Relaxed structures: amorphous SiO2/HfO2 with an oxide layer of 75% Gd and 25% Nb

Each slab has the added oxide between SiO2 below and HfO2 above. Learned potentials melted, quenched and relaxed it. DFT then relaxed only its middle, for up to 12 steps.

A slab (Gd6Hf24Nb2O110Si24), relaxed in r2SCAN:
166
Lattice="10.5 0 0 0 10.5 0 0 0 30" pbc="T T F"
O 2.996 5.014 5.391
O 5.246 6.572 5.732
O 5.366 3.873 5.792
Si 4.455 5.193 6.094
O 7.318 8.254 6.327
O 0.257 4.085 6.356
O 7.016 1.911 6.531
Si 1.819 4.564 6.459
O 10.146 8.079 6.681
Si 5.887 7.631 6.817
O 3.101 0.407 6.912
O 2.465 3.141 6.98
Si 5.922 2.995 7.052
O 1.563 6.036 7.122
O 4.772 8.794 7.07
Si 8.675 8.676 7.164
O 8.685 10.321 7.213
O 2.119 8.527 7.498
Si 8.118 1.306 7.565
Si 0.922 7.451 7.561
Si 3.418 9.474 7.645
Si 3.167 1.871 7.66
O 9.255 2.443 7.676
O 4.739 2.2 7.808
Si 10.026 3.853 7.809
O 4.248 5.209 7.752
O 6.521 4.073 8.143
O 9.201 5.213 8.209
O 6.17 6.789 8.19
O 8.483 7.932 8.59
Si 5.619 5.339 8.662
O 7.323 1.287 8.979
O 0.644 3.569 8.963
O 2.486 1.594 9.116
Si 9.276 6.598 9.108
O 0.328 7.123 9.055
O 3.622 9.763 9.248
Si 2.667 0.285 10.013
O 5.306 5.459 10.237
O 1.186 10.138 10.277
Si 7.799 1.616 10.52
O 9.195 2.489 10.5
Si 0.172 3.205 10.511
O 8.647 6.217 10.52
O 6.626 2.549 11.2
O 3.317 0.771 11.42
O 1.14 2.234 11.353
O 0.199 4.575 11.361
O 7.94 0.336 11.492
Si 0.839 9.43 11.697
Si 5.295 5.976 11.79
O 1.804 8.161 11.783
O 9.802 9.123 11.986
Si 8.257 5.989 12.061
O 6.751 6.629 12.147
O 4.028 6.872 12.186
Si 2.131 1.435 12.328
O 7.997 4.395 12.436
Si 6.628 3.509 12.491
O 5.344 4.53 12.619
Si 8.569 9.945 12.748
O 1.327 0.072 12.839
Si 0.361 5.189 12.873
O 9.602 6.258 12.948
Si 2.599 7.312 12.92
O 1.803 5.887 13.037
O 2.743 2.263 13.517
O 7.576 8.924 13.462
O 9.282 0.447 13.811
O 6.685 2.772 13.933
O 0.315 3.989 13.966
O 2.485 8.142 14.305
O 5.288 9.968 14.3
Gd 9.106 2.46 14.537
Gd 4.774 1.52 14.583
O 5.015 6.987 14.662
O 7.578 6.471 15.029
Nb 6.196 8.486 14.97
Gd 1.026 10.076 15.176
Hf 2.048 3.409 15.278
O 4.031 3.59 15.336
Gd 5.839 4.952 15.33
O 0.458 1.828 15.533
O 10.233 8.283 15.559
O 3.006 1.177 15.902
O 1.895 5.335 16.042
Nb 8.857 7.227 16.214
Gd 3.298 7.189 16.289
O 7.522 8.716 16.372
O 8.304 2.158 16.535
O 9.706 5.551 16.63
O 4.948 8.724 16.678
O 5.616 1.77 16.888
O 4.825 5.792 16.961
O 1.848 3.205 17.298
O 6.672 4.121 17.349
Si 6.998 2.524 17.444
O 1.089 10.016 17.366
Hf 3.652 1.868 17.61
Hf 0.796 5.128 17.746
Gd 0.052 1.731 17.769
O 1.208 7.107 18.267
O 9.014 7.493 18.305
O 3.898 0.088 18.496
O 9.399 0.009 18.568
O 9.972 3.737 18.591
O 3.786 7.247 18.627
Hf 0.084 8.851 18.642
O 4.229 3.58 18.66
Hf 5.167 8.881 18.66
Hf 5.378 5.357 18.784
O 7.429 2.188 19.01
O 6.315 7.247 19.161
O 1.95 1.788 19.325
O 6.568 9.985 19.441
O 1.73 5.117 19.684
O 7.108 5.042 19.824
Hf 8.604 3.697 20.025
Hf 8.099 6.979 20.05
Hf 2.514 7.051 20.037
Hf 8.182 0.265 20.065
O 1.504 8.978 20.081
Hf 2.839 0.12 20.192
Hf 2.927 3.543 20.157
O 9.155 8.845 20.531
O 4.116 5.379 20.55
O 9.431 5.514 20.608
O 4.07 8.937 20.563
O 4.002 1.822 20.708
O 9.37 1.901 20.653
O 2.887 0.156 22.227
O 8.138 0.156 22.216
O 2.888 3.634 22.225
O 8.139 3.633 22.218
O 2.901 7.144 22.222
O 8.152 7.144 22.212
O 0.168 0.146 22.423
O 5.416 0.146 22.422
O 0.168 3.64 22.423
O 5.417 3.64 22.422
O 0.179 7.143 22.413
O 5.427 7.144 22.41
Hf 4.3 1.893 22.713
Hf 9.552 1.892 22.706
Hf 4.312 5.392 22.704
Hf 9.564 5.391 22.7
Hf 4.311 8.894 22.706
Hf 9.564 8.893 22.698
Hf 1.642 0.144 23.814
Hf 6.895 0.145 23.805
Hf 1.643 3.639 23.813
Hf 6.895 3.639 23.806
Hf 1.65 7.142 23.806
Hf 6.901 7.142 23.798
O 0.494 1.892 24.236
O 2.938 1.895 24.195
O 5.747 1.894 24.234
O 8.188 1.894 24.185
O 0.505 5.396 24.23
O 2.946 5.392 24.177
O 5.756 5.397 24.226
O 8.196 5.391 24.168
O 0.504 8.889 24.229
O 2.946 8.895 24.178
O 5.758 8.891 24.228
O 8.197 8.896 24.167

A slab (Gd6Hf24Nb2O110Si24), relaxed in r2SCAN:
166
Lattice="10.5 0 0 0 10.5 0 0 0 30" pbc="T T F"
O 10.183 8.895 5.485
O 0.717 1.18 5.708
O 10.373 3.712 5.834
O 9.416 6.224 5.756
O 7.665 4.291 6.106
O 4.187 0.811 6.203
O 5.076 3.48 6.248
Si 0.645 10.102 6.18
Si 9.2 7.764 6.251
O 7.568 8.087 6.305
O 2.205 9.547 6.336
O 2.51 2.918 6.385
Si 9.216 4.729 6.41
Si 0.905 2.618 6.511
O 4.89 8.663 6.658
Si 3.995 2.358 6.777
O 5.842 6.102 6.815
Si 6.223 4.49 6.854
Si 3.746 9.859 6.877
Si 6.169 7.696 7.114
O 10.27 10.38 7.514
O 9.73 7.758 7.786
O 9.373 4.705 8.04
O 0.59 2.769 8.131
O 4.166 2.169 8.397
O 6.368 3.982 8.382
Si 9.988 9.17 8.527
O 3.679 10.112 8.497
O 6.127 0.39 8.679
O 6.428 7.874 8.737
Si 10.389 3.931 9.053
O 0.977 9.071 9.148
Si 4.596 0.791 9.16
O 8.571 9.499 9.204
Si 7.477 0.152 9.601
O 8.312 1.531 9.61
O 2.732 7.123 9.614
Si 6.072 4.443 9.854
O 1.091 4.686 9.858
O 4.489 4.848 9.872
O 6.981 5.733 10.151
O 9.402 3.655 10.296
Si 6.493 7.263 10.269
Si 1.716 8.237 10.328
Si 3.692 6.138 10.462
Si 8.211 2.694 10.723
O 4.528 0.986 10.752
O 6.684 3.281 10.817
O 4.934 7.088 10.967
O 6.93 0.053 11.153
O 2.616 9.286 11.191
Si 1.577 4.381 11.4
O 0.732 7.555 11.388
O 7.181 7.914 11.534
O 2.145 2.897 11.56
O 2.803 5.53 11.686
Si 5.534 0.41 11.892
O 8.591 2.254 12.218
O 4.84 9.541 12.445
O 0.63 4.752 12.654
Si 3.207 9.332 12.697
O 9.829 10.455 12.946
O 5.615 1.339 13.196
Gd 5.74 7.509 13.195
Gd 1.165 6.734 13.279
Si 9.33 1.452 13.364
O 3.264 7.866 13.428
Gd 2.102 2.125 13.518
O 2.614 0.026 13.565
O 9.608 7.596 14.131
O 6.986 9.129 14.134
O 10.453 2.301 14.169
Nb 8.819 9.328 14.209
O 6.28 5.668 14.334
O 8.253 1.096 14.52
Hf 6.256 1.293 15.078
O 2.777 3.494 15.094
O 6.944 3.188 15.204
Si 6.399 4.691 15.566
O 1.545 7.59 15.686
Gd 9.255 3.418 15.812
O 9.367 9.57 15.999
O 4.936 7.29 16.128
O 4.639 1.909 16.161
O 0.085 5.064 16.156
Si 3.795 3.276 16.278
O 4.943 4.523 16.412
Gd 9.79 7.167 16.368
O 6.954 0.13 16.468
O 7.647 5.086 16.594
Nb 3.076 7.928 16.649
O 3.741 9.651 16.658
O 7.666 7.844 16.755
Si 6.156 7.537 17.141
O 3.071 3.556 17.781
Hf 8.087 9.799 17.77
O 9.356 3.416 18.079
O 2.991 6.316 18.129
O 5.885 8.813 18.136
Gd 0.933 4.814 18.221
O 9.96 8.623 18.223
O 2.2 8.627 18.305
O 9.587 0.663 18.423
O 6.1 6.372 18.356
O 9.542 6.108 18.482
O 2.526 0.751 18.552
O 6.055 0.853 18.643
O 6.17 3.771 18.614
Hf 4.408 10.299 18.605
Hf 7.917 4.833 18.732
Hf 4.486 4.858 18.717
Hf 0.808 10.076 18.901
O 7.876 8.682 19.712
O 0.91 3.271 19.756
Hf 9.536 2.17 19.871
Hf 9.619 7.519 19.937
Hf 2.607 2.217 19.973
Hf 6.205 2.24 20.01
Hf 2.577 7.472 19.972
Hf 6.128 7.693 20.03
O 4.301 8.751 20.001
O 4.18 3.486 20.124
O 8.008 3.486 20.221
O 0.982 6.175 20.265
O 4.315 0.949 20.431
O 4.381 6.188 20.368
O 7.777 6.212 20.39
O 0.839 8.718 20.372
O 0.788 0.892 20.456
O 7.876 1.026 20.484
O 2.601 2.099 22.06
O 6.101 2.096 22.06
O 9.607 2.101 22.061
O 2.6 7.349 22.058
O 6.104 7.345 22.056
O 9.612 7.351 22.059
O 2.598 4.821 22.256
O 6.1 4.819 22.253
O 9.601 4.822 22.253
O 2.602 10.072 22.259
O 6.101 10.069 22.253
O 9.603 10.072 22.258
Hf 0.852 0.687 22.546
Hf 4.351 0.685 22.545
Hf 7.851 0.683 22.545
Hf 0.85 5.938 22.542
Hf 4.349 5.933 22.538
Hf 7.85 5.934 22.541
Hf 2.597 3.349 23.645
Hf 6.098 3.347 23.645
Hf 9.601 3.35 23.645
Hf 2.602 8.597 23.645
Hf 6.101 8.595 23.643
Hf 9.604 8.6 23.647
O 0.851 2.057 24.018
O 4.349 2.052 24.018
O 7.847 2.052 24.016
O 0.851 7.305 24.019
O 4.352 7.3 24.012
O 7.852 7.302 24.012
O 0.847 4.499 24.072
O 4.349 4.493 24.066
O 7.849 4.495 24.067
O 0.853 9.747 24.075
O 4.353 9.742 24.07
O 7.85 9.744 24.071

A slab (Gd6Hf24Nb2O110Si24), relaxed in r2SCAN:
166
Lattice="10.5 0 0 0 10.5 0 0 0 29" pbc="T T F"
O 1.71 0.561 5.025
O 2.025 3.406 5.153
O 2.77 6.049 5.415
O 9.518 6.581 5.405
O 8.828 3.955 5.464
O 4.935 7.755 5.528
O 2.35 8.626 5.533
O 10.242 9.147 5.499
Si 1.447 2 5.746
O 10.325 1.927 5.869
Si 1.227 9.735 5.868
O 7.623 1.511 5.974
Si 3.375 7.465 5.983
Si 2.111 4.739 6.129
O 7.717 8.217 6.08
Si 8.882 2.516 6.241
Si 9.522 5.212 6.247
Si 9.323 7.994 6.187
Si 6.15 8.318 6.499
O 0.576 4.932 6.627
O 5.924 9.937 6.592
Si 6.875 0.625 7.14
O 2.175 1.933 7.203
O 3.033 4.495 7.424
O 1.116 10.161 7.458
O 8.635 5.38 7.615
O 3.365 7.484 7.609
O 9.944 7.774 7.693
O 8.842 2.826 7.839
O 5.944 7.46 7.879
O 8.086 10.448 7.985
O 5.98 1.523 8.132
Si 1.67 0.915 8.356
Si 8.258 4.146 8.59
Si 4.543 7.228 8.698
O 6.67 3.954 8.814
Si 3.321 4.626 8.99
Si 5.628 2.705 9.16
O 4.124 3.253 9.172
O 3.089 0.524 9.26
O 4.401 5.772 9.331
Si 10.274 7.921 9.302
O 0.841 1.616 9.549
Si 8.245 10.135 9.552
O 1.209 7.627 9.779
O 9.634 9.397 9.769
O 4.521 8.303 9.864
O 2.083 4.724 10.01
O 9.073 6.987 9.992
O 8.876 4.378 10.079
O 6.904 9.431 10.158
O 8.392 1.072 10.339
O 5.327 1.78 10.53
Si 3.992 0.811 10.583
Si 5.574 8.902 10.899
Si 9.151 5.735 10.953
Si 1.143 1.773 11.129
Si 1.464 4.791 11.518
O 4.629 10.112 11.498
O 2.752 1.408 11.651
O 0.968 3.227 11.717
O 0.067 5.587 11.723
Si 8.982 1.013 11.822
O 0.11 0.819 11.917
O 5.949 7.763 11.988
O 8.012 5.97 12.122
O 8.304 10.26 12.617
O 8.579 2.34 12.651
O 2.476 5.106 12.718
Si 6.915 6.842 12.898
Hf 3.064 1.753 13.81
O 6.134 5.896 13.967
O 7.528 7.958 13.983
Si 8.197 2.114 14.212
O 10.21 8.569 14.204
Nb 8.72 9.544 14.35
O 4.262 3.125 14.423
O 6.67 1.84 14.523
O 1.644 2.707 14.6
O 2.972 0.018 14.725
Gd 2.842 4.942 14.818
O 9.245 0.992 14.86
O 8.586 3.481 15.036
O 2.236 7.293 15.142
Gd 6.232 3.928 15.236
Gd 10.351 6.954 15.788
Gd 6.279 7.296 15.847
Nb 2.718 8.944 15.832
Gd 10.448 2.848 15.986
O 0.95 5.001 16.117
O 4.728 5.426 16.138
O 4.653 8.816 16.223
O 8.027 9.399 16.184
O 8.232 6.047 16.287
O 0.893 9.344 16.492
O 6.523 4.01 17.688
O 6.572 1.305 17.82
O 10.021 1.329 17.776
O 2.909 3.866 17.849
Hf 8.198 0.064 17.89
O 9.849 3.999 17.937
O 2.829 9.082 17.907
O 2.733 1.113 18.003
O 2.892 6.373 18.044
O 6.273 6.525 18.018
O 10.241 6.606 17.956
Hf 8.126 5.248 18.127
Gd 4.776 10.345 18.119
Hf 1.257 5.07 18.248
Hf 4.595 5.121 18.151
Hf 1.125 10.299 18.355
O 6.883 9.265 18.615
O 9.642 9.39 18.682
Hf 2.947 2.47 19.447
Hf 6.465 2.541 19.433
Hf 9.87 2.55 19.516
O 4.73 3.623 19.542
Hf 2.945 7.728 19.522
Hf 6.26 7.705 19.609
Hf 10.099 7.711 19.594
O 1.169 3.604 19.664
O 8.123 3.732 19.703
O 4.608 8.831 19.724
O 8.216 6.631 19.819
O 1.277 8.871 19.813
O 8.227 1.14 19.871
O 1.061 1.116 19.988
O 4.709 1.18 19.955
O 1.189 6.326 20.001
O 4.645 6.314 19.975
O 2.922 2.279 21.625
O 6.423 2.286 21.63
O 9.916 2.283 21.619
O 2.931 7.527 21.62
O 6.438 7.534 21.624
O 9.921 7.529 21.616
O 2.928 5 21.821
O 6.426 5.006 21.827
O 9.926 5 21.817
O 2.929 10.252 21.812
O 6.427 10.256 21.82
O 9.924 10.255 21.809
Hf 1.175 0.867 22.098
Hf 4.678 0.87 22.111
Hf 8.175 0.874 22.105
Hf 1.177 6.113 22.102
Hf 4.678 6.118 22.11
Hf 8.18 6.122 22.106
Hf 2.923 3.529 23.213
Hf 6.424 3.536 23.217
Hf 9.923 3.53 23.209
Hf 2.929 8.781 23.203
Hf 6.433 8.784 23.209
Hf 9.927 8.783 23.199
O 1.168 2.233 23.574
O 4.67 2.236 23.587
O 8.176 2.241 23.582
O 1.174 4.677 23.637
O 4.671 4.679 23.641
O 8.177 4.684 23.638
O 1.177 7.486 23.569
O 4.683 7.487 23.579
O 8.187 7.49 23.581
O 1.178 9.927 23.624
O 4.678 9.927 23.633
O 8.18 9.934 23.631

A slab (Gd6Hf24Nb2O110Si24), relaxed in r2SCAN:
166
Lattice="10.5 0 0 0 10.5 0 0 0 30" pbc="T T F"
O 8.546 9.016 5.47
O 9.991 1.163 5.667
O 8.214 6.169 5.7
O 1.482 3.083 6.096
O 9.409 3.753 6.113
Si 7.879 7.685 6.234
Si 9.007 10.452 6.222
O 6.736 4.058 6.296
O 7.59 0.715 6.439
O 2.165 5.665 6.379
O 6.249 7.796 6.389
Si 10.462 2.546 6.456
Si 8.198 4.75 6.543
O 4.088 3.887 6.716
O 3.49 7.952 6.683
Si 2.477 4.132 6.864
O 5.176 10.099 6.905
Si 4.969 8.501 7.127
Si 5.566 3.624 7.345
Si 2.273 7.023 7.277
O 0.841 7.789 7.326
Si 6.334 0.602 7.457
O 9.816 9.944 7.547
O 5.664 2.043 7.657
O 8.616 7.689 7.672
O 10.492 2.224 8.039
Si 10.016 8.405 8.048
O 8.33 4.993 8.16
O 2.137 4.033 8.449
O 5.89 4.426 8.743
O 4.992 8.235 8.716
O 6.987 0.029 8.822
O 2.608 6.528 8.802
O 2.384 1.696 9.285
Si 0.797 1.796 9.405
Si 7.31 4.896 9.424
Si 2.335 5.157 9.606
O 10.232 8.34 9.632
O 0.421 0.338 10.004
Si 4.824 8.55 10.298
Gd 4.114 1.39 10.401
O 8.197 3.934 10.419
O 3.538 4.43 10.397
O 6.819 6.065 10.433
Si 7.154 10.249 10.428
O 0.218 2.89 10.47
O 3.871 9.787 10.571
O 1.226 5.55 10.704
Si 10.175 9.596 10.658
O 6.332 8.941 10.805
O 8.656 10.072 10.835
O 4.537 7.177 11.124
O 6.604 1.05 11.298
Si 9.464 3.429 11.335
Si 5.759 6.243 11.666
Si 3.72 4.088 11.974
O 0.18 9.1 12.079
O 8.85 2.22 12.204
O 3.813 2.519 12.184
O 5.115 4.861 12.267
Si 1.017 5.386 12.325
O 10.12 4.531 12.367
Si 7.472 1.51 12.687
O 2.451 4.695 12.837
O 6.477 6.828 12.991
O 0.942 6.813 13.058
O 6.571 2.623 13.447
Si 0.286 8.252 13.442
O 7.801 0.338 13.703
O 9.433 7.988 14.278
O 1.244 9.265 14.342
Si 6.063 6.305 14.482
O 6.721 4.854 14.776
O 4.482 6.293 14.817
Si 6.568 3.27 14.931
O 0.977 4.543 15.125
Gd 2.99 4.525 15.494
O 6.675 7.325 15.576
Gd 8.462 0.627 15.728
O 0.071 1.459 15.674
O 5.152 2.864 15.657
O 4.618 10.322 15.766
O 7.806 2.761 15.866
Nb 1.038 10.332 15.929
Hf 8.607 7.805 16.074
Gd 9.902 4.004 16.34
O 10.034 9.403 16.411
Gd 4.319 7.893 16.523
O 2.719 2.208 16.615
O 8.886 5.944 16.592
Nb 4.461 1.315 16.737
O 7.456 9.46 16.654
O 2.811 6.204 16.829
O 2.457 9.425 16.86
O 5.959 1.067 18.067
O 0.859 4.163 18.227
O 6.006 7.817 18.273
O 0.918 0.655 18.361
O 8.524 0.789 18.449
O 6.091 4.047 18.407
O 8.696 7.899 18.373
O 3.491 0.743 18.504
O 8.728 3.932 18.464
Gd 7.396 5.886 18.49
O 3.359 4.151 18.56
O 0.955 7.718 18.566
O 3.453 7.815 18.645
Hf 2.088 2.481 18.729
Hf 2.16 5.986 18.721
Hf 7.37 9.441 18.655
Hf 7.315 2.502 18.891
Hf 2.061 9.421 18.91
Hf 9.959 0.699 19.97
Hf 4.765 4.249 19.996
Hf 10.016 4.207 20.009
Hf 4.848 7.718 20.042
Hf 9.989 7.677 19.992
Hf 4.741 0.768 20.096
O 0.598 2.448 20.141
O 5.878 9.598 20.068
O 0.625 5.884 20.158
O 5.838 5.975 20.159
O 5.892 2.433 20.34
O 0.562 9.491 20.29
O 3.305 2.417 20.442
O 3.352 5.976 20.432
O 8.644 5.964 20.387
O 8.569 9.479 20.411
O 8.581 2.427 20.505
O 3.349 9.56 20.503
O 4.49 0.715 22.111
O 9.742 0.717 22.12
O 4.489 4.218 22.113
O 9.739 4.22 22.12
O 4.491 7.717 22.111
O 9.742 7.716 22.119
O 1.963 0.722 22.311
O 7.215 0.724 22.311
O 1.961 4.221 22.308
O 7.214 4.223 22.311
O 1.964 7.721 22.31
O 7.215 7.723 22.313
Hf 3.077 2.472 22.596
Hf 8.329 2.473 22.603
Hf 3.078 5.971 22.596
Hf 8.329 5.972 22.605
Hf 3.079 9.471 22.596
Hf 8.33 9.472 22.604
Hf 0.494 0.721 23.703
Hf 5.742 0.72 23.697
Hf 0.494 4.221 23.702
Hf 5.742 4.221 23.697
Hf 0.494 7.721 23.702
Hf 5.742 7.721 23.698
O 1.64 2.472 24.124
O 4.447 2.47 24.067
O 6.888 2.472 24.124
O 9.698 2.473 24.076
O 1.642 5.97 24.123
O 4.449 5.973 24.068
O 6.889 5.971 24.125
O 9.699 5.973 24.078
O 1.641 9.472 24.123
O 4.449 9.469 24.069
O 6.888 9.474 24.124
O 9.7 9.469 24.077

A slab (Gd6Hf24Nb2O110Si24), relaxed in r2SCAN:
166
Lattice="10.5 0 0 0 10.5 0 0 0 30" pbc="T T F"
O 1.194 2.421 5.404
O 9.444 0.815 5.764
O 3.773 2.955 5.83
O 1.853 4.984 5.787
O 1.628 7.661 5.882
O 5.391 8.342 6.038
Si 2.246 3.444 6.122
O 3.962 6.274 6.108
O 7.312 9.922 6.063
O 5.031 0.62 6.178
Si 0.433 1.247 6.226
O 1.341 10.381 6.183
O 9.752 8.802 6.353
Si 2.404 6.354 6.477
O 6.418 5.698 6.609
Si 0.856 8.887 6.621
Si 8.786 10.09 6.616
Si 4.861 2.137 6.737
O 6.269 3.005 6.749
Si 5.823 9.786 6.652
Si 5.295 6.881 6.752
Si 6.443 4.4 7.601
O 0.125 1.775 7.73
O 2.088 3.343 7.721
O 2.34 6.485 8.106
O 1.108 8.76 8.218
O 8.699 10.322 8.231
O 4.353 1.982 8.288
O 5.719 9.681 8.281
O 5.27 7.155 8.354
O 5.158 4.375 8.597
O 7.704 4.504 8.632
Si 0.986 2.712 8.71
Si 1.553 7.498 9.12
Si 5.941 8.342 9.209
Si 4.558 3.111 9.441
O 0.121 3.906 9.357
O 7.543 8.325 9.491
O 0.294 6.623 9.61
Si 8.295 9.767 9.664
O 1.468 1.669 9.831
O 3.25 3.683 10.19
O 7.314 0.361 10.334
Si 7.84 4.459 10.296
Si 0.143 5.194 10.326
O 2.317 8.044 10.421
O 5.46 2.356 10.566
O 5.214 8.439 10.647
O 9.606 9.553 10.59
O 7.949 2.892 10.758
O 9.164 5.162 10.892
Si 6.869 1.731 11.075
O 6.711 5.255 11.135
Si 1.592 1.281 11.361
O 1.303 4.979 11.437
O 2.548 0.003 11.456
Si 2.655 4.075 11.652
Si 2.291 8.923 11.781
O 0.184 0.902 12.137
Si 10.023 9.874 12.112
O 2.027 2.602 12.207
Si 5.112 8.273 12.27
O 0.782 8.877 12.482
O 6.817 1.295 12.633
O 3.643 4.668 12.683
Si 6.861 5.871 12.689
O 3.537 8.468 12.682
O 5.542 6.832 12.788
O 6.061 9.372 12.972
O 8.206 6.62 13.096
O 8.734 9.895 13.071
Si 7.19 10.418 13.428
O 6.552 4.644 13.73
Gd 0.446 2.74 14.086
O 8.524 2.286 14.415
Gd 4.314 4.339 14.739
O 9.867 4.461 14.789
Gd 9.565 6.635 14.908
O 7.215 0.042 15.051
O 2.248 3.385 15.077
Hf 7.673 4.009 15.324
O 0.113 1.03 15.58
O 5.904 3.197 15.861
O 1.13 6.651 15.922
Nb 8.842 1.213 15.967
O 7.828 5.806 16.14
O 5.598 8.095 16.384
O 9.512 7.983 16.706
Gd 1.464 4.634 16.827
O 3.775 4.834 16.834
Hf 6.194 9.786 16.864
O 8.619 2.895 16.963
O 4.525 0.289 17.073
O 2.636 8.5 17.08
O 8.137 0.153 17.416
Gd 4.471 2.536 17.598
O 9.896 5.34 17.569
Nb 0.844 7.735 17.593
Gd 4.303 6.876 17.764
Hf 8.441 6.646 18.045
O 2.443 1.476 18.214
Hf 3.051 10.057 18.397
O 1.926 6.256 18.538
O 6.426 6.521 18.511
O 0.764 3.397 18.669
O 1.084 9.495 18.665
Hf 9.307 3.723 18.764
O 6.234 2.033 18.855
O 6.433 9.532 18.854
O 10.032 7.563 19.144
Hf 7.86 0.577 19.447
O 3.941 8.476 19.4
O 8.233 5.209 19.565
O 9.088 2.062 19.721
O 3.737 3.052 19.757
Hf 1.846 2.264 19.973
O 4.284 5.818 19.972
O 4.124 0.423 20.135
O 8.976 9.771 20.287
Hf 6.266 5.768 20.377
Hf 2.387 5.844 20.48
Hf 0.27 9.172 20.52
Hf 5.346 9.279 20.542
Hf 5.293 2.188 20.623
O 1.315 0.482 20.891
O 1.661 4.081 21.024
O 6.562 0.514 21.057
O 6.371 3.874 21.054
O 1.541 7.543 21.068
O 6.495 7.608 21.076
O 0.083 2.256 22.689
O 5.333 2.254 22.69
O 0.081 5.757 22.688
O 5.332 5.757 22.689
O 0.082 9.258 22.687
O 5.331 9.255 22.688
O 2.611 2.248 22.885
O 7.86 2.25 22.886
O 2.61 5.747 22.884
O 7.861 5.748 22.887
O 2.61 9.248 22.884
O 7.86 9.248 22.884
Hf 1.497 0.498 23.174
Hf 6.747 0.498 23.172
Hf 1.498 3.998 23.173
Hf 6.748 4 23.174
Hf 1.498 7.499 23.171
Hf 6.747 7.498 23.173
Hf 4.083 2.248 24.275
Hf 9.334 2.249 24.274
Hf 4.082 5.748 24.274
Hf 9.334 5.748 24.273
Hf 4.083 9.247 24.273
Hf 9.333 9.248 24.273
O 0.129 0.503 24.646
O 5.379 0.5 24.645
O 0.129 4.004 24.643
O 5.378 4.003 24.646
O 0.129 7.503 24.644
O 5.378 7.503 24.646
O 2.938 0.497 24.699
O 8.188 0.498 24.697
O 2.937 3.997 24.699
O 8.188 3.998 24.701
O 2.938 7.497 24.697
O 8.189 7.498 24.698
